Relaxed structures from a DFT study of H2O adsorbed on bare Si(100), with buckled dimers (p(2×2))

They can include metastable forms and reference structures, such as a clean host or a free molecule. Learned potentials proposed many of the starting structures, and made any amorphous part.

A slab (H18OSi56), relaxed in r2SCAN+rVV10 with the first 32 atoms held:
75
Lattice="10.8715 0 0 0 10.8715 0 0 0 26" pbc="T T F"
H 0.814 0.797 5.007
H 6.227 0.815 5
H 1.92 1.904 5.007
H 7.338 1.927 5
H 3.515 3.532 5.007
H 8.969 3.509 5
H 4.622 4.638 5.007
H 10.08 4.62 5
H 6.25 6.233 5.007
H 0.791 6.251 5
H 7.356 7.339 5.007
H 1.903 7.362 5
H 3.533 8.945 5
H 8.951 8.968 5.007
H 4.644 10.056 5
H 10.057 10.074 5.007
Si 0 0 5.929
Si 5.436 0 5.929
Si 2.718 2.718 5.929
Si 8.154 2.718 5.929
Si 0 5.436 5.929
Si 5.436 5.436 5.929
Si 2.718 8.154 5.929
Si 8.154 8.154 5.929
Si 4.077 1.359 7.287
Si 9.513 1.359 7.287
Si 1.359 4.077 7.287
Si 6.795 4.077 7.287
Si 4.077 6.795 7.287
Si 9.513 6.795 7.287
Si 1.359 9.513 7.287
Si 6.795 9.513 7.287
Si 8.151 0.007 8.646
Si 5.482 2.672 8.64
Si 10.82 2.765 8.64
Si 8.162 5.425 8.646
Si 2.704 5.458 8.64
Si 0.045 8.111 8.645
Si 5.392 8.193 8.645
Si 2.728 10.86 8.645
Si 1.328 1.378 9.894
Si 4.098 4.069 9.885
Si 6.774 6.811 9.912
Si 9.546 9.496 9.916
Si 6.822 1.337 10.092
Si 9.488 4.098 10.102
Si 1.379 6.78 10.104
Si 4.054 9.524 10.097
Si 2.708 2.74 11.182
Si 5.44 5.419 11.24
Si 8.157 8.152 11.23
Si 0.021 10.863 11.248
Si 8.158 2.708 11.511
Si 0 5.436 11.505
Si 2.716 8.155 11.522
Si 5.441 10.866 11.487
Si 4.038 1.514 12.656
Si 1.35 3.916 12.748
Si 9.674 1.36 12.766
Si 6.644 4.049 12.781
Si 4.225 6.784 12.767
Si 9.512 6.939 12.764
Si 6.797 9.365 12.757
Si 1.229 9.534 12.786
Si 3.403 4.722 13.481
Si 7.454 6.119 13.503
Si 8.861 10.175 13.486
Si 2.12 0.643 13.694
Si 0.453 2.27 14.224
Si 4.953 3.111 14.183
Si 5.888 7.701 14.206
Si 10.423 8.603 14.206
O 2.864 0.412 15.492
H 3.656 0.992 15.542
H 2.215 0.778 16.118

A slab (H18OSi56), relaxed in r2SCAN+rVV10 with the first 32 atoms held:
75
Lattice="10.8715 0 0 0 10.8715 0 0 0 26" pbc="T T F"
H 0.814 0.797 5.007
H 6.227 0.815 5
H 1.92 1.904 5.007
H 7.338 1.927 5
H 3.515 3.532 5.007
H 8.969 3.509 5
H 4.622 4.638 5.007
H 10.08 4.62 5
H 6.25 6.233 5.007
H 0.791 6.251 5
H 7.356 7.339 5.007
H 1.903 7.362 5
H 3.533 8.945 5
H 8.951 8.968 5.007
H 4.644 10.056 5
H 10.057 10.074 5.007
Si 0 0 5.929
Si 5.436 0 5.929
Si 2.718 2.718 5.929
Si 8.154 2.718 5.929
Si 0 5.436 5.929
Si 5.436 5.436 5.929
Si 2.718 8.154 5.929
Si 8.154 8.154 5.929
Si 4.077 1.359 7.287
Si 9.513 1.359 7.287
Si 1.359 4.077 7.287
Si 6.795 4.077 7.287
Si 4.077 6.795 7.287
Si 9.513 6.795 7.287
Si 1.359 9.513 7.287
Si 6.795 9.513 7.287
Si 8.143 0.014 8.645
Si 5.488 2.671 8.64
Si 10.824 2.763 8.643
Si 2.709 5.446 8.644
Si 8.159 5.427 8.647
Si 0.045 8.114 8.642
Si 5.392 8.197 8.646
Si 2.731 10.852 8.642
Si 1.337 1.37 9.89
Si 4.109 4.057 9.894
Si 6.765 6.811 9.915
Si 9.534 9.497 9.904
Si 6.82 1.34 10.105
Si 9.481 4.093 10.1
Si 1.38 6.78 10.094
Si 4.063 9.535 10.104
Si 10.865 0.011 11.236
Si 2.729 2.699 11.187
Si 5.423 5.439 11.245
Si 8.155 8.157 11.224
Si 5.439 0.008 11.513
Si 8.14 2.725 11.527
Si 10.868 5.436 11.486
Si 2.721 8.155 11.509
Si 1.404 3.925 12.664
Si 9.505 6.935 12.746
Si 9.667 1.377 12.789
Si 4.083 1.528 12.758
Si 6.612 4.068 12.789
Si 4.216 6.78 12.764
Si 6.809 9.371 12.764
Si 1.212 9.519 12.756
Si 2.031 0.71 13.476
Si 7.438 6.127 13.485
Si 8.869 10.177 13.526
Si 3.316 4.819 13.7
Si 0.488 2.32 14.183
Si 5.884 7.709 14.198
Si 10.444 8.574 14.208
Si 4.959 3.166 14.267
O 2.523 5.318 15.433
H 1.982 6.124 15.361
H 1.919 4.6 15.704
